Relaxed surfaces of Se5Ge2Sb2 (P21/m)

Miller indices refer to the conventional cell with roughly a = 6.9 Å, b = 4.0 Å, c = 16.2 Å, beta = 90.1°. A slab's termination, or an adsorbate's site, needn't be the most stable one. Unless it was free, the lattice is the bulk crystal's, which may come from another functional.

A (001) slab (4 Ge, 4 Sb and 10 Se atoms), relaxed in r2SCAN+rVV10:
18
Lattice="3.9797 0 0 0 6.8846 0 0 0 28.0624" pbc="T T F"
Se 0.995 6.317 7.133
Se 2.985 2.8 7.203
Sb 2.985 5.106 8.542
Ge 0.995 1.73 8.601
Se 0.995 3.923 10.642
Se 2.985 0.631 10.674
Ge 2.985 2.83 12.054
Sb 0.995 6.333 12.347
Se 0.995 1.741 13.987
Se 2.985 5.144 14.075
Sb 2.985 0.551 15.715
Ge 0.995 4.054 16.009
Se 2.985 2.962 17.42
Se 0.995 6.254 17.389
Sb 0.995 1.779 19.52
Ge 2.985 5.155 19.462
Se 2.985 0.567 20.929
Se 0.995 4.085 20.86
